Relaxed structures: amorphous Fe55B20Co20Y5

A learned potential made each cell by melting and quenching, and DFT then relaxed it at 0 K.

A cell of the glass, with its volume free (B19Co20Fe54Y5), relaxed in r2SCAN:
98
Lattice="10.3497 0 0 0 10.3497 0 0 0 10.3497" pbc="T T T"
Co 6.391 4.6 0.149
Fe 8.908 0.303 0.178
Fe 8.512 6.097 0.223
B 8.345 4.079 0.377
Fe 0.793 6.561 0.364
Fe 3.952 3.716 0.599
Co 0.616 9.26 0.572
Fe 4.672 9.916 0.903
Fe 5.685 2.153 1.011
B 7.055 0.697 1.132
Fe 7.306 8.962 1.13
Co 8.462 2.258 1.294
B 1.811 2.812 1.375
Fe 2.891 7.491 1.406
Fe 10.265 4.123 1.639
Co 4.623 5.751 1.65
B 9.234 9.395 1.736
Fe 2.391 4.874 1.894
Fe 6.858 6.574 1.852
Co 9.46 7.453 1.895
B 5.732 4.097 1.979
Fe 2.389 9.785 2.036
B 1.108 8.075 2.091
Fe 0.535 1.247 2.197
Co 7.701 4.276 2.204
Fe 3.352 1.692 2.357
Fe 4.951 8.117 2.563
Co 5.995 0.148 2.755
Fe 8.404 0.467 2.935
Fe 1.042 6.345 3.101
B 3.398 6.477 3.067
Co 6.765 2.466 3.273
Co 9.351 2.766 3.449
Fe 8.683 5.824 3.422
Fe 7.646 8.373 3.378
Fe 0.093 9.307 3.393
Co 1.661 3.176 3.485
Fe 4.528 3.393 3.492
Co 3.903 10.21 3.672
Fe 2.469 8.058 4.16
B 9.908 0.821 4.328
Y 5.799 5.724 4.313
Fe 1.66 0.434 4.397
Co 0.117 4.729 4.469
Fe 2.875 5.08 4.459
B 7.016 10.304 4.467
Co 9.825 7.448 4.617
Co 5.641 8.835 4.753
Co 5.419 1.275 4.917
Fe 3.171 2.094 5.088
B 6.254 3.152 5.116
Co 8.163 3.901 5.211
Fe 8.125 1.539 5.286
Fe 0.27 2.572 5.449
Fe 8.734 9.446 5.49
B 8.814 5.818 5.572
Fe 7.388 7.476 5.7
Fe 1.114 6.378 5.831
Fe 3.714 9.666 5.946
Fe 4.571 3.687 6.215
Fe 1.116 8.849 6.21
Co 1.942 4.074 6.26
Fe 10.206 0.631 6.476
Fe 6.424 10.296 6.591
B 5.706 8.313 6.821
Fe 2.12 0.781 6.914
Fe 9.846 4.541 6.876
Fe 6.764 2.348 7.049
Y 3.622 6.778 7.004
B 8.981 2.557 7.056
Fe 9.477 7.128 7.081
B 2.894 2.565 7.182
Co 4.542 1.392 7.298
B 9.667 9.136 7.474
Y 7.106 5.182 7.696
Fe 7.557 8.568 7.758
B 2.493 9.299 7.853
Fe 0.775 2.611 8.012
Fe 8.478 0.536 8.068
Fe 1.233 5.449 8.189
Fe 4.579 9.556 8.208
Fe 3.239 4.06 8.418
Fe 1.044 7.828 8.462
Fe 0.608 10.251 8.738
B 9.813 6.339 8.948
Fe 5.396 2.996 8.952
Fe 6.244 0.673 9.316
Fe 7.895 2.587 9.29
Fe 9.696 4.291 9.261
B 4.809 5.016 9.347
B 7.533 9.474 9.509
Fe 9.207 8.296 9.562
Y 2.938 1.259 9.759
Y 5.625 7.478 9.827
Co 2.862 8.685 9.758
Fe 3.037 6.022 9.864
Fe 1.584 3.986 10.08
Co 0.194 1.996 10.262

A cell of the glass, with its volume free (B21Co20Fe56Y5), relaxed in r2SCAN:
102
Lattice="10.4627 0 0 0 10.4627 0 0 0 10.4627" pbc="T T T"
B 4.795 5.985 0.021
Y 3.345 8.503 0.083
Co 10.279 0.74 0.353
Fe 6.199 0.792 0.455
Fe 6.868 5.345 0.495
Co 8.208 9.883 0.784
Fe 9.664 2.933 1.038
Fe 3.119 2.946 1.079
Fe 3.948 0.607 1.16
Co 3.049 5.563 1.219
B 8.211 1.398 1.332
Co 7.017 3.064 1.306
B 10.117 6.587 1.297
B 5.161 2.28 1.719
Fe 5.003 4.426 1.841
Fe 5.269 6.928 1.772
Fe 8.106 7.145 1.783
Fe 1.508 10.21 1.832
Fe 9.985 8.794 1.885
Fe 1.503 7.365 1.971
Co 1.349 2.068 2.14
Fe 0.891 4.689 2.146
Fe 5.66 9.367 2.114
Co 8.78 4.903 2.233
B 3.475 7.279 2.407
Co 9.568 0.808 2.69
Co 6.843 0.916 2.757
B 6.608 7.729 3.043
Fe 3.327 9.285 3.012
B 10.266 2.843 3.135
Fe 7.932 9.211 3.214
Fe 3.639 1.409 3.333
Co 3.169 3.749 3.317
Fe 6.515 5.657 3.27
Fe 8.22 2.794 3.38
B 1.255 8.768 3.447
Fe 10.106 6.896 3.453
Co 5.73 2.867 3.601
Co 3.904 5.91 3.743
B 2.564 7.494 3.906
B 8.46 5.824 4.063
B 8.281 0.497 4.23
Fe 4.996 7.97 4.24
Co 9.881 4.423 4.328
Fe 1.526 0.304 4.447
B 5.064 4.472 4.369
Co 1.514 5.763 4.429
Fe 9.948 9.293 4.424
Fe 1.306 3.013 4.627
Fe 6.221 10.153 4.814
B 5.119 1.539 4.951
Fe 9.875 1.544 5.045
Fe 7.462 7.46 4.989
Fe 7.338 4.424 5.095
Co 3.882 10.174 5.124
Fe 7.227 1.868 5.374
Fe 1.417 8.232 5.476
Fe 3.166 1.949 5.676
Fe 3.123 4.41 5.725
Fe 5.517 5.953 5.734
Fe 9.65 6.388 5.809
B 0.717 4.756 6.041
Fe 3.329 6.842 5.981
Fe 8.313 9.817 6.002
Fe 5.282 3.384 6.202
B 1.264 1.324 6.331
Fe 9.215 3.693 6.421
B 1.28 6.367 6.536
Co 0.208 10.048 6.661
B 6.94 0.512 6.801
Fe 5.028 1.083 6.979
Y 5.314 8.635 7.085
Co 0.902 3.103 7.152
B 4.474 5.009 7.221
Co 8.977 1.321 7.278
Fe 2.626 10.254 7.272
Fe 8.231 8.007 7.473
Fe 0.069 7.859 7.677
Fe 7.127 2.545 7.784
Y 7.38 5.419 7.914
Fe 2.829 2.16 8.037
Fe 2.447 5.008 7.957
Fe 0.023 5.438 8.088
Fe 2.356 7.493 8.127
Fe 0.474 1.149 8.519
Co 4.565 6.357 8.527
B 1.114 9.536 8.473
Fe 6.838 0.159 8.691
Fe 9.532 3.305 8.846
Fe 9.159 9.797 8.872
Fe 4.426 0.368 9.133
Y 4.993 3.428 9.485
B 3.141 5.853 9.727
Co 8.178 1.691 9.826
Fe 9.203 7.376 9.841
Fe 1.31 3.618 9.948
B 7.785 3.69 9.965
Y 6.484 8.136 9.995
Fe 2.164 0.887 10.088
Fe 1.13 6.29 10.185
Fe 0.556 8.857 10.245
Co 9.405 5.121 10.424

A cell of the glass, with its volume free (B19Co20Fe54Y5), relaxed in r2SCAN:
98
Lattice="10.3499 0 0 0 10.3499 0 0 0 10.3499" pbc="T T T"
Fe 1.112 3.738 0.006
Fe 9.219 4.408 0.046
Fe 1.124 0.399 0.062
B 4.623 7.601 0.536
Fe 5.017 5.373 0.66
Fe 7.109 3.484 0.762
Fe 4.87 2.816 1.166
Fe 7.669 8.472 1.225
Fe 2.371 2.106 1.321
Fe 9.633 2.142 1.29
Fe 0.546 5.94 1.373
Fe 5.084 9.322 1.364
Fe 2.852 4.489 1.524
Fe 0.875 8.746 1.526
Fe 2.908 7.055 1.565
Fe 7.987 5.887 1.775
Co 9.29 10.112 1.808
B 9.924 4.24 1.922
Fe 2.815 0.001 2.227
Co 7.475 1.379 2.197
B 0.715 0.814 2.321
Fe 5.686 7.112 2.359
Fe 5.027 0.911 2.574
Fe 5.951 4.606 2.68
B 4.16 5.613 2.678
Fe 9.401 7.615 2.792
B 6.187 2.641 2.971
Fe 0.896 3.131 3.011
Fe 8.304 3.705 3.047
B 1.022 7.177 3.02
B 7.429 7.624 3.234
Co 6.905 9.58 3.172
B 4.091 7.163 3.564
Fe 2.528 8.47 3.552
Co 10.147 5.336 3.727
Fe 2.322 5.786 3.662
Co 0.445 9.472 3.824
Y 3.691 3.157 3.952
Co 7.525 5.787 4.125
Co 4.742 9.162 4.081
Fe 1.631 1.076 4.204
B 3.658 0.505 4.334
Y 8.892 1.255 4.475
B 1.48 4.238 4.733
Co 4.91 5.569 4.672
Co 6.553 3.602 4.757
Fe 8.56 8.656 4.842
Fe 5.7 1.388 4.851
Fe 6.204 7.602 5.017
Fe 0.718 7.57 5.225
Fe 3.417 7.277 5.472
B 2.746 5.187 5.581
Co 2.675 9.483 5.677
Fe 0.647 2.683 5.767
Co 8.871 6.582 5.835
B 4.532 10.289 5.827
Fe 8.759 4.035 5.891
Co 6.774 9.954 5.856
Fe 0.506 5.252 6.13
Co 3.231 1.511 6.212
Fe 6.669 5.401 6.404
Fe 7.055 2.407 6.71
Fe 4.915 3.413 6.733
B 1.982 6.471 6.653
Co 4.872 8.578 6.792
Fe 2.473 3.619 6.986
B 9.26 2.293 7.096
Y 0.446 10.134 7.054
Fe 4.09 5.731 7.153
Fe 8.126 0.581 7.547
Fe 5.421 0.747 7.581
Fe 0.074 7.043 7.738
Fe 2.661 8.024 7.804
Y 7.654 8.195 7.784
Co 3.182 10.342 8.05
B 3.818 2.129 8.124
Fe 0.072 3.795 8.057
Fe 8.608 5.46 8.115
B 5.29 7.074 8.162
Co 1.895 5.466 8.357
Fe 1.812 2.002 8.695
Co 7.977 3.249 8.695
Fe 5.947 5.14 8.677
Fe 5.621 2.832 9.038
Co 9.757 1.671 9.217
Fe 5.047 8.93 9.167
Fe 3.468 3.882 9.444
Co 3.749 6.612 9.449
B 0.268 5.64 9.505
Co 9.578 9.412 9.737
Fe 1.178 7.624 9.78
B 7.471 5.346 10.029
Y 7.066 0.63 10.134
Fe 4.025 1.006 10.064
Fe 6.446 7.122 10.065
Fe 9.12 7.008 10.182
B 2.1 5.697 10.317
Fe 2.987 9.049 10.33

A cell of the glass, with its volume free (B21Co20Fe56Y5), relaxed in r2SCAN:
102
Lattice="10.4379 0 0 0 10.4379 0 0 0 10.4379" pbc="T T T"
Co 2.209 1.264 0.119
Co 0.987 9.509 0.299
Fe 3.517 7.963 0.378
Co 4.305 5.042 0.578
Y 9.72 1.677 0.683
B 3.125 10.003 0.794
Co 9.684 4.516 1.029
Fe 8.935 9.233 1.1
Fe 3.616 2.97 1.211
Co 2.063 6.187 1.331
Fe 10.394 7.302 1.275
Fe 6.547 8.432 1.441
Fe 6.86 0.433 1.478
Fe 7.036 2.836 1.534
B 1.657 2.257 1.741
Y 7.354 5.699 1.662
Fe 4.503 6.706 2.302
Fe 2.345 8.441 2.294
Fe 4.587 9.431 2.25
Co 2.349 0.481 2.423
Fe 4.945 1.452 2.512
B 3.31 4.792 2.465
Co 1.384 4.05 2.595
Fe 0.276 9.744 2.66
Fe 5.234 3.972 3
Fe 10.272 5.679 3.035
Fe 8.72 0.641 3.246
Co 9.177 3.518 3.162
B 0.696 7.547 3.263
B 5.935 7.946 3.365
Fe 2.9 2.534 3.483
Fe 0.394 1.931 3.574
Fe 2.325 6.297 3.817
Fe 6.347 10.026 3.755
Fe 6.926 1.998 3.89
Y 8.548 7.916 3.904
Fe 4.075 8.024 4.318
Co 5.708 6.162 4.355
Fe 3.725 0.122 4.467
B 1.671 0.594 4.517
Fe 7.267 4.362 4.635
Fe 1.797 8.804 4.598
Fe 3.494 4.506 4.664
B 9.326 5.103 4.713
Fe 10.239 10.078 4.948
Fe 4.806 2.285 4.979
Fe 0.823 4.055 5.213
Co 0.377 6.636 5.211
Fe 8.851 2.743 5.348
Fe 8.121 0.196 5.75
Fe 6.261 8.393 5.66
Fe 2.568 2.184 5.766
B 2.173 5.642 5.896
Co 5.839 0.428 5.97
B 6.732 2.391 5.965
Co 5.445 4.223 6.034
Fe 0.324 1.58 6.094
Fe 4.215 6.417 6.28
B 0.539 8.821 6.276
B 3.949 0.896 6.539
Fe 6.806 6.005 6.53
Fe 4.078 9.109 6.455
Co 9.03 5.004 6.633
Fe 2.015 10.331 6.624
Fe 2.019 7.529 6.784
B 10.015 3.253 7.039
Fe 3.063 4.076 7.149
B 10.084 10.222 7.056
Y 8.994 7.676 7.285
B 6.926 1.354 7.414
B 1.29 3.015 7.372
Fe 0.787 5.263 7.465
Fe 7.374 3.57 7.621
Fe 5.156 2.5 7.694
Co 8.92 1.497 7.779
Fe 6.073 7.759 7.99
B 2.762 5.936 8.075
Co 7.212 9.871 8.067
Co 4.906 0.075 8.162
Fe 2.957 1.858 8.262
Co 0.839 9.031 8.303
Fe 4.904 5.218 8.388
Fe 3.808 7.757 8.418
Fe 0.73 1.181 8.572
Co 9.514 3.731 8.886
Co 7.421 5.603 8.905
Fe 9.295 9.975 9.145
Fe 2.888 9.879 9.154
B 4.122 3.269 9.421
Fe 1.448 7.082 9.402
Fe 7.054 1.497 9.535
Fe 9.63 5.984 9.621
B 3.368 6.185 9.711
Fe 7.843 7.888 9.843
B 10.034 8.142 9.804
Y 1.631 4.064 9.928
Fe 6.017 3.756 10.024
Co 5.567 6.827 10.132
Fe 5.438 9.374 10.059
B 8.085 3.845 10.222
B 7.463 9.934 10.174
Fe 4.689 1.326 10.284
